Relaxed point defects in KSi2P3 (C2/c)

Each is one defect in a periodic cell, named by the atoms that it adds and removes. Nearby atoms may have rearranged, and its site needn't be the most stable one. Unless it was free, the lattice is the bulk crystal's, which may come from another functional.

Mn in place of one Si atom (K16MnP48Si31, charge +3, atomic moments summing to 2.1 μB), loosely relaxed in r2SCAN:
96
Lattice="0 -10.1688 0 -10.1701 0 0.0014 2.5419 0 -20.9968" pbc="T T T"
P -1.917 -8.257 -19.667
P -4.447 -5.727 -19.666
P -7.003 -3.172 -19.665
P 0.637 -0.645 -19.67
K -6.989 -8.268 -19.574
K 0.635 -5.72 -19.575
K -1.901 -3.182 -19.576
K -4.451 -0.636 -19.575
Si -0.638 -9.536 -18.39
Si -5.723 -4.448 -18.387
Si -3.18 -6.991 -18.341
Si 1.903 -1.906 -18.342
P -4.518 -8.33 -17.116
P 0.681 -8.215 -17.076
P -7.042 -5.77 -17.072
P -1.84 -5.652 -17.118
P 0.567 -3.247 -17.116
P -4.401 -3.127 -17.075
P -1.958 -0.687 -17.073
P -6.926 -0.567 -17.118
Si -8.261 -9.565 -15.718
Si -3.183 -9.502 -15.717
Si -5.688 -6.995 -15.715
Si -0.669 -6.987 -15.719
Si -3.173 -4.479 -15.718
Si 1.902 -4.418 -15.717
Si -5.754 -1.901 -15.719
Si -0.603 -1.911 -15.717
P -7.064 -8.192 -14.372
P 0.705 -5.794 -14.373
P -1.976 -3.106 -14.372
P -4.381 -0.705 -14.373
P -1.833 -8.338 -14.328
P -4.524 -5.64 -14.327
P -6.914 -3.254 -14.328
P 0.56 -0.56 -14.328
Si -5.723 -9.532 -13.147
Si -3.18 -6.99 -13.13
Si -0.632 -4.449 -13.149
Si -8.261 -1.907 -13.129
K 0.628 -8.277 -11.968
K -6.998 -5.727 -11.964
K -4.434 -3.153 -11.97
K -1.912 -0.641 -11.955
P -4.468 -8.254 -11.834
P -1.9 -5.716 -11.829
P 0.647 -3.196 -11.834
P -6.986 -0.631 -11.826
P -0.645 -9.545 -9.175
P -3.171 -1.897 -9.174
K -5.65 -9.577 -9.1
K -3.13 -7.063 -9.107
P -8.27 -6.995 -9.065
P -5.717 -4.446 -9.065
K -0.681 -4.375 -9.101
K -8.33 -1.863 -9.106
Mn -6.994 -5.72 -7.854
Si 0.575 -8.327 -7.786
Si -4.387 -3.117 -7.784
Si -1.907 -0.637 -7.836
P -8.165 -9.63 -6.669
P -0.728 -6.896 -6.671
P -3.083 -4.547 -6.67
P -5.816 -1.814 -6.667
P -3.25 -9.459 -6.627
P -5.666 -7.048 -6.632
P -8.319 -4.393 -6.63
P -0.56 -1.981 -6.628
Si -7.033 -8.262 -5.269
Si -1.894 -8.252 -5.274
Si 0.637 -5.761 -5.272
Si -4.45 -5.681 -5.271
Si -6.949 -3.18 -5.269
Si -1.916 -3.189 -5.275
Si -9.52 -0.628 -5.272
Si -4.458 -0.646 -5.274
P -0.704 -9.606 -3.911
P -5.662 -9.46 -3.917
P -3.249 -7.048 -3.918
P -8.198 -6.925 -3.881
P -5.784 -4.516 -3.881
P -0.56 -4.392 -3.917
P -8.317 -1.981 -3.914
P -3.107 -1.837 -3.909
Si -9.544 -8.276 -2.664
Si -1.903 -5.722 -2.663
Si -4.435 -3.168 -2.663
Si -6.989 -0.635 -2.661
P -8.275 -9.548 -1.36
K -3.18 -9.531 -1.429
K -5.72 -6.995 -1.425
P -0.645 -7.006 -1.362
K -8.267 -4.443 -1.418
P -3.162 -4.439 -1.362
P -5.706 -1.895 -1.361
K -0.636 -1.906 -1.434

Mn in place of one Si atom (K16MnP48Si31, charge +1, atomic moments summing to 2 μB), loosely relaxed in r2SCAN:
96
Lattice="0 -10.1688 0 -10.1701 0 0.0014 2.5419 0 -20.9968" pbc="T T T"
P 0.63 -0.635 -19.65
P -1.909 -8.266 -19.65
P -4.455 -5.718 -19.65
P -6.993 -3.181 -19.649
K -6.994 -8.261 -19.542
K 0.64 -5.726 -19.539
K -1.908 -3.175 -19.543
K -4.446 -0.641 -19.539
Si -0.638 -9.534 -18.333
Si -3.18 -6.991 -18.34
Si -5.722 -4.448 -18.331
Si 1.905 -1.907 -18.34
P -4.515 -8.325 -17.116
P 0.695 -8.2 -17.1
P -7.054 -5.783 -17.097
P -1.845 -5.655 -17.118
P 0.571 -3.242 -17.117
P -4.388 -3.114 -17.1
P -1.97 -0.699 -17.099
P -6.93 -0.57 -17.117
Si 1.899 -9.553 -15.735
Si -3.172 -9.512 -15.734
Si -5.699 -6.984 -15.731
Si -0.66 -6.998 -15.735
Si -3.184 -4.467 -15.734
Si -8.257 -4.428 -15.732
Si -5.743 -1.912 -15.735
Si -0.614 -1.9 -15.734
P -7.066 -8.189 -14.38
P 0.707 -5.795 -14.382
P -1.978 -3.104 -14.38
P -4.378 -0.707 -14.381
P -1.832 -8.34 -14.343
P -4.526 -5.639 -14.342
P -6.914 -3.254 -14.343
P 0.559 -0.558 -14.343
Si -5.722 -9.532 -13.163
Si -0.634 -4.449 -13.163
Si -3.178 -6.988 -13.148
Si -8.261 -1.906 -13.147
K 0.629 -8.27 -11.97
K -6.997 -5.726 -11.963
K -4.439 -3.163 -11.971
K -1.912 -0.641 -11.969
P -4.462 -8.257 -11.849
P -1.901 -5.715 -11.843
P 0.643 -3.191 -11.848
P -6.986 -0.631 -11.842
P -0.643 -9.542 -9.168
P -3.173 -1.902 -9.169
K -5.692 -9.545 -9.107
P -8.258 -6.985 -9.087
K -3.167 -7.019 -9.113
P -5.726 -4.458 -9.089
K -0.644 -4.419 -9.108
K -8.289 -1.895 -9.111
Si 0.6 -8.299 -7.807
Mn -6.994 -5.72 -7.84
Si -4.414 -3.145 -7.805
Si -1.908 -0.638 -7.836
P -8.175 -9.625 -6.659
P -0.724 -6.905 -6.66
P -3.088 -4.539 -6.658
P -5.807 -1.819 -6.657
P -3.255 -9.456 -6.633
P -5.675 -7.038 -6.629
P -8.309 -4.403 -6.626
P -0.556 -1.986 -6.634
Si -7.029 -8.264 -5.266
Si -1.897 -8.254 -5.271
Si 0.635 -5.759 -5.266
Si -4.447 -5.686 -5.266
Si -6.952 -3.178 -5.264
Si -1.914 -3.187 -5.272
Si -9.524 -0.63 -5.27
Si -4.457 -0.645 -5.27
P -0.701 -9.602 -3.903
P -5.661 -9.459 -3.908
P -3.251 -7.052 -3.907
P -8.205 -6.935 -3.876
P -5.775 -4.509 -3.876
P -0.56 -4.39 -3.909
P -8.32 -1.982 -3.907
P -3.109 -1.841 -3.902
Si -9.547 -8.277 -2.655
Si -1.904 -5.721 -2.673
Si -4.434 -3.167 -2.656
Si -6.989 -0.637 -2.671
P -8.274 -9.555 -1.357
K -3.18 -9.532 -1.408
K -5.717 -6.997 -1.399
P -0.655 -7.005 -1.359
K -8.269 -4.444 -1.402
P -3.155 -4.438 -1.358
P -5.705 -1.888 -1.358
K -0.635 -1.908 -1.405

Mn in place of one Si atom (K16MnP48Si31, charge -1, atomic moments summing to 3.6 μB), loosely relaxed in r2SCAN:
96
Lattice="0 -10.1688 0 -10.1701 0 0.0014 2.5419 0 -20.9968" pbc="T T T"
P -1.908 -8.266 -19.663
P -4.452 -5.723 -19.663
P -6.992 -3.183 -19.66
P 0.632 -0.638 -19.659
K -6.992 -8.265 -19.595
K 0.633 -5.729 -19.58
K -1.904 -3.195 -19.586
K -4.443 -0.648 -19.594
Si -3.181 -6.995 -18.353
Si 1.906 -1.911 -18.352
Si -0.638 -9.534 -18.348
Si -5.721 -4.452 -18.349
P -4.513 -8.327 -17.123
P 0.694 -8.202 -17.11
P -7.052 -5.782 -17.108
P -1.848 -5.66 -17.124
P 0.573 -3.243 -17.123
P -4.39 -3.118 -17.11
P -1.967 -0.698 -17.108
P -6.932 -0.574 -17.125
Si 1.9 -9.552 -15.741
Si -3.171 -9.515 -15.739
Si -5.699 -6.984 -15.739
Si -0.657 -6.999 -15.739
Si -3.186 -4.468 -15.74
Si -8.255 -4.43 -15.738
Si -5.742 -1.914 -15.74
Si -0.613 -1.899 -15.739
P -7.065 -8.187 -14.386
P 0.709 -5.794 -14.385
P -1.979 -3.103 -14.387
P -4.378 -0.709 -14.385
P -1.829 -8.34 -14.347
P -4.526 -5.641 -14.347
P -6.914 -3.255 -14.347
P 0.56 -0.557 -14.348
Si -5.721 -9.53 -13.164
Si -0.632 -4.445 -13.167
Si -3.177 -6.99 -13.149
Si -8.259 -1.903 -13.146
P -4.452 -8.265 -11.853
K 0.642 -8.257 -11.869
K -6.991 -5.715 -11.874
P -1.897 -5.713 -11.857
K -4.439 -3.157 -11.885
P 0.634 -3.179 -11.854
P -6.985 -0.627 -11.85
K -1.911 -0.636 -11.885
P -5.799 -4.305 -9.183
P -0.672 -9.517 -9.144
P -8.254 -6.972 -9.144
K -3.163 -6.959 -9.066
P -3.152 -1.892 -9.139
K -5.717 -9.526 -9.001
K -0.611 -4.437 -9.041
K -8.282 -1.873 -9.023
Si -6.951 -5.69 -7.856
Si 0.633 -8.25 -7.84
Si -4.454 -3.149 -7.848
Si -1.9 -0.63 -7.809
P -5.53 -7.018 -6.767
P -8.22 -9.61 -6.659
P -0.732 -6.899 -6.657
P -3.078 -4.488 -6.659
P -3.251 -9.481 -6.576
P -8.33 -4.385 -6.616
P -0.552 -1.98 -6.588
P -5.769 -1.815 -6.61
Si -1.88 -8.255 -5.261
Mn -6.916 -8.239 -5.301
Si -4.43 -5.709 -5.322
Si 0.612 -5.732 -5.253
Si -6.971 -3.174 -5.264
Si -1.922 -3.179 -5.234
Si -4.427 -0.674 -5.187
Si -9.517 -0.599 -5.24
P -0.705 -9.591 -3.862
P -5.625 -9.542 -3.852
P -3.246 -7.052 -3.915
P -8.271 -6.962 -3.924
P -5.778 -4.538 -3.905
P -0.591 -4.392 -3.884
P -8.313 -1.969 -3.886
P -3.097 -1.884 -3.831
Si -1.919 -5.739 -2.653
Si -9.543 -8.247 -2.621
Si -4.465 -3.22 -2.634
Si -6.96 -0.663 -2.622
K -3.212 -9.573 -1.478
K -5.753 -7.034 -1.536
K -8.304 -4.5 -1.497
K -0.611 -1.903 -1.472
P -8.263 -9.549 -1.328
P -0.689 -7.016 -1.308
P -3.196 -4.495 -1.326
P -5.777 -2.017 -1.298

Mn in place of one Si atom (K16MnP48Si31, atomic moments summing to 2.7 μB), relaxed in r2SCAN:
96
Lattice="0 -10.1688 0 -10.1701 0 0.0014 2.5419 0 -20.9968" pbc="T T T"
P -1.909 -8.264 -19.654
P -4.454 -5.718 -19.655
P -6.991 -3.18 -19.653
P 0.631 -0.635 -19.655
K -6.994 -8.261 -19.571
K 0.639 -5.725 -19.567
K -1.908 -3.176 -19.571
K -4.445 -0.64 -19.566
Si -0.638 -9.533 -18.339
Si -3.18 -6.99 -18.344
Si -5.722 -4.449 -18.336
Si 1.906 -1.906 -18.345
P -4.515 -8.323 -17.118
P 0.694 -8.201 -17.101
P -7.053 -5.782 -17.098
P -1.846 -5.656 -17.118
P 0.574 -3.243 -17.119
P -4.389 -3.115 -17.1
P -1.968 -0.697 -17.1
P -6.931 -0.572 -17.118
Si 1.9 -9.552 -15.734
Si -3.173 -9.512 -15.735
Si -5.7 -6.984 -15.729
Si -0.658 -6.997 -15.734
Si -3.186 -4.468 -15.732
Si -8.256 -4.429 -15.73
Si -5.744 -1.913 -15.733
Si -0.613 -1.901 -15.735
P -7.069 -8.186 -14.377
P 0.71 -5.797 -14.379
P -1.978 -3.104 -14.38
P -4.378 -0.707 -14.381
P -1.831 -8.34 -14.344
P -4.529 -5.638 -14.34
P -6.912 -3.258 -14.341
P 0.558 -0.558 -14.344
Si -5.723 -9.532 -13.161
Si -0.633 -4.45 -13.162
Si -3.179 -6.988 -13.147
Si -8.261 -1.907 -13.146
K 0.623 -8.276 -11.91
K -6.997 -5.724 -11.871
K -4.433 -3.158 -11.909
K -1.912 -0.641 -11.941
P -4.459 -8.26 -11.85
P -1.9 -5.716 -11.847
P 0.64 -3.188 -11.85
P -6.987 -0.632 -11.846
P -0.675 -9.573 -9.165
P -3.14 -1.868 -9.161
K -5.718 -9.517 -9.061
P -8.324 -7.059 -9.079
K -3.192 -6.991 -9.066
P -5.659 -4.383 -9.084
K -0.619 -4.449 -9.062
K -8.262 -1.923 -9.065
Mn -6.99 -5.721 -7.934
Si 0.564 -8.336 -7.844
Si -4.379 -3.108 -7.843
Si -1.907 -0.636 -7.824
P -8.199 -9.627 -6.656
P -0.727 -6.927 -6.657
P -3.086 -4.515 -6.658
P -5.785 -1.816 -6.656
P -3.254 -9.457 -6.614
P -5.691 -7.022 -6.634
P -8.29 -4.422 -6.632
P -0.559 -1.985 -6.616
Si -7.026 -8.26 -5.286
Si -1.896 -8.255 -5.258
Si 0.641 -5.756 -5.287
Si -4.453 -5.687 -5.287
Si -6.956 -3.183 -5.285
Si -1.916 -3.188 -5.259
Si -9.525 -0.63 -5.257
Si -4.458 -0.645 -5.258
P -0.703 -9.605 -3.883
P -5.669 -9.456 -3.908
P -3.255 -7.044 -3.909
P -8.208 -6.938 -3.883
P -5.774 -4.506 -3.884
P -0.556 -4.398 -3.91
P -8.312 -1.987 -3.907
P -3.108 -1.838 -3.882
Si -9.542 -8.272 -2.659
Si -1.905 -5.721 -2.677
Si -4.44 -3.171 -2.66
Si -6.99 -0.637 -2.675
P -8.271 -9.553 -1.354
K -3.183 -9.527 -1.445
K -5.719 -6.995 -1.446
P -0.652 -7.002 -1.356
K -8.267 -4.445 -1.448
P -3.158 -4.44 -1.355
P -5.708 -1.89 -1.354
K -0.632 -1.911 -1.443

Mn in place of one Si atom (K16MnP48Si31, charge +2, atomic moments summing to 1.5 μB), relaxed in r2SCAN:
96
Lattice="0 -10.1688 0 -10.1701 0 0.0014 2.5419 0 -20.9968" pbc="T T T"
P -1.912 -8.263 -19.668
P -4.452 -5.721 -19.671
P -6.996 -3.179 -19.667
P 0.631 -0.639 -19.672
K -6.993 -8.266 -19.57
K 0.637 -5.723 -19.572
K -1.905 -3.18 -19.573
K -4.45 -0.641 -19.571
Si -0.639 -9.535 -18.365
Si -3.182 -6.991 -18.356
Si -5.723 -4.449 -18.363
Si 1.903 -1.908 -18.357
P -4.515 -8.327 -17.119
P 0.689 -8.207 -17.1
P -7.048 -5.777 -17.095
P -1.845 -5.658 -17.119
P 0.57 -3.243 -17.12
P -4.394 -3.121 -17.099
P -1.966 -0.692 -17.098
P -6.931 -0.573 -17.12
Si 1.903 -9.553 -15.733
Si -3.179 -9.515 -15.73
Si -5.7 -6.99 -15.729
Si -0.658 -6.995 -15.732
Si -3.182 -4.469 -15.731
Si -8.264 -4.431 -15.729
Si -5.742 -1.908 -15.731
Si -0.617 -1.905 -15.732
P -7.064 -8.192 -14.376
P 0.705 -5.796 -14.376
P -1.977 -3.108 -14.377
P -4.38 -0.707 -14.374
P -1.835 -8.338 -14.344
P -4.525 -5.643 -14.342
P -6.917 -3.253 -14.346
P 0.561 -0.563 -14.345
Si -5.724 -9.535 -13.152
Si -0.632 -4.45 -13.156
Si -3.18 -6.992 -13.142
Si -8.261 -1.908 -13.141
K 0.632 -8.283 -11.959
K -4.445 -3.157 -11.959
K -1.912 -0.644 -11.95
K -6.998 -5.728 -11.95
P -4.463 -8.257 -11.842
P -1.901 -5.718 -11.839
P 0.645 -3.193 -11.842
P -6.988 -0.635 -11.837
P -0.647 -9.544 -9.171
P -3.175 -1.903 -9.174
K -5.684 -9.555 -9.096
P -8.274 -6.998 -9.101
K -3.162 -7.03 -9.103
P -5.718 -4.45 -9.103
K -0.655 -4.414 -9.096
K -8.301 -1.89 -9.101
Mn -6.996 -5.723 -7.862
Si 0.595 -8.308 -7.805
Si -4.412 -3.143 -7.807
Si -1.91 -0.642 -7.838
P -8.176 -9.633 -6.664
P -0.731 -6.91 -6.666
P -3.089 -4.543 -6.666
P -5.808 -1.82 -6.663
P -3.255 -9.46 -6.635
P -5.671 -7.05 -6.636
P -8.317 -4.401 -6.63
P -0.561 -1.988 -6.633
Si -7.033 -8.266 -5.274
Si -1.9 -8.258 -5.273
Si 0.635 -5.768 -5.275
Si -4.452 -5.689 -5.275
Si -6.952 -3.184 -5.272
Si -1.919 -3.193 -5.276
Si -9.526 -0.632 -5.272
Si -4.458 -0.648 -5.274
P -0.706 -9.608 -3.905
P -5.668 -9.465 -3.915
P -3.255 -7.052 -3.913
P -8.197 -6.931 -3.881
P -5.784 -4.521 -3.883
P -0.564 -4.401 -3.918
P -8.318 -1.986 -3.914
P -3.111 -1.843 -3.905
Si -9.545 -8.276 -2.666
Si -1.906 -5.729 -2.67
Si -4.44 -3.174 -2.665
Si -6.993 -0.64 -2.668
P -8.275 -9.55 -1.358
K -3.184 -9.535 -1.44
K -5.72 -7.001 -1.434
P -0.649 -7.008 -1.358
K -8.271 -4.446 -1.434
P -3.164 -4.446 -1.361
P -5.711 -1.898 -1.36
K -0.637 -1.913 -1.441

Mn in place of one Si atom (K16MnP48Si31, charge -2, atomic moments summing to 4.3 μB), relaxed in r2SCAN:
96
Lattice="0 -10.1688 0 -10.1701 0 0.0014 2.5419 0 -20.9968" pbc="T T T"
P -1.913 -8.267 -19.66
P -4.456 -5.724 -19.659
P -6.997 -3.184 -19.656
P 0.627 -0.64 -19.656
K -6.99 -8.268 -19.647
K 0.637 -5.735 -19.623
K -1.903 -3.198 -19.626
K -4.442 -0.647 -19.643
Si -3.185 -6.997 -18.351
Si 1.902 -1.911 -18.35
Si -0.642 -9.535 -18.348
Si -5.724 -4.452 -18.347
P -4.517 -8.328 -17.12
P 0.692 -8.201 -17.111
P -7.056 -5.783 -17.107
P -1.85 -5.66 -17.124
P 0.57 -3.243 -17.121
P -4.393 -3.116 -17.111
P -1.972 -0.699 -17.108
P -6.934 -0.573 -17.125
Si 1.896 -9.551 -15.741
Si -3.173 -9.514 -15.737
Si -5.702 -6.983 -15.737
Si -0.659 -6.999 -15.739
Si -3.189 -4.467 -15.741
Si -8.257 -4.43 -15.736
Si -5.745 -1.914 -15.739
Si -0.617 -1.898 -15.739
P -7.069 -8.186 -14.385
P 0.706 -5.793 -14.383
P -1.983 -3.103 -14.387
P -4.383 -0.706 -14.383
P -1.832 -8.338 -14.345
P -4.528 -5.64 -14.347
P -6.917 -3.254 -14.345
P 0.557 -0.556 -14.348
Si -5.726 -9.528 -13.16
Si -0.638 -4.445 -13.165
Si -3.181 -6.989 -13.145
Si -8.262 -1.901 -13.144
P -4.458 -8.262 -11.851
P -1.902 -5.711 -11.854
K -4.444 -3.155 -11.851
P 0.628 -3.178 -11.857
K -1.915 -0.629 -11.857
K 0.643 -8.256 -11.826
K -6.988 -5.716 -11.832
P -6.988 -0.626 -11.848
P -0.754 -9.451 -9.158
P -5.82 -4.288 -9.172
P -3.177 -1.869 -9.155
P -8.247 -6.983 -9.143
K -3.168 -6.956 -9.012
K -0.583 -4.468 -8.99
K -8.313 -1.88 -8.994
K -5.724 -9.506 -8.938
Si -4.456 -3.132 -7.85
Si 0.649 -8.295 -7.842
Si -6.944 -5.7 -7.84
Si -1.919 -0.619 -7.818
P -8.211 -9.692 -6.733
P -5.53 -7.007 -6.742
P -3.063 -4.48 -6.691
P -3.255 -9.48 -6.56
P -0.673 -6.911 -6.631
P -8.324 -4.395 -6.593
P -0.583 -1.99 -6.602
P -5.761 -1.8 -6.597
Si -4.409 -5.692 -5.365
Mn -6.955 -8.264 -5.273
Si -1.86 -8.258 -5.264
Si -6.958 -3.172 -5.263
Si -9.504 -0.61 -5.314
Si -9.509 -5.755 -5.192
Si -1.935 -3.183 -5.249
Si -4.436 -0.655 -5.148
P -0.67 -9.603 -3.892
P -3.242 -7.036 -3.949
P -5.744 -4.539 -3.932
P -0.599 -4.386 -3.892
P -8.314 -1.961 -3.911
P -5.567 -9.523 -3.763
P -8.222 -6.868 -3.785
P -3.09 -1.888 -3.828
Si -9.532 -8.24 -2.65
Si -1.922 -5.742 -2.667
Si -4.46 -3.225 -2.643
Si -6.953 -0.666 -2.643
K -5.733 -7.023 -1.584
K -3.177 -9.567 -1.516
K -8.312 -4.48 -1.533
K -0.601 -1.9 -1.53
P -8.285 -9.577 -1.339
P -0.737 -7.064 -1.322
P -3.199 -4.504 -1.326
P -5.802 -2.053 -1.306
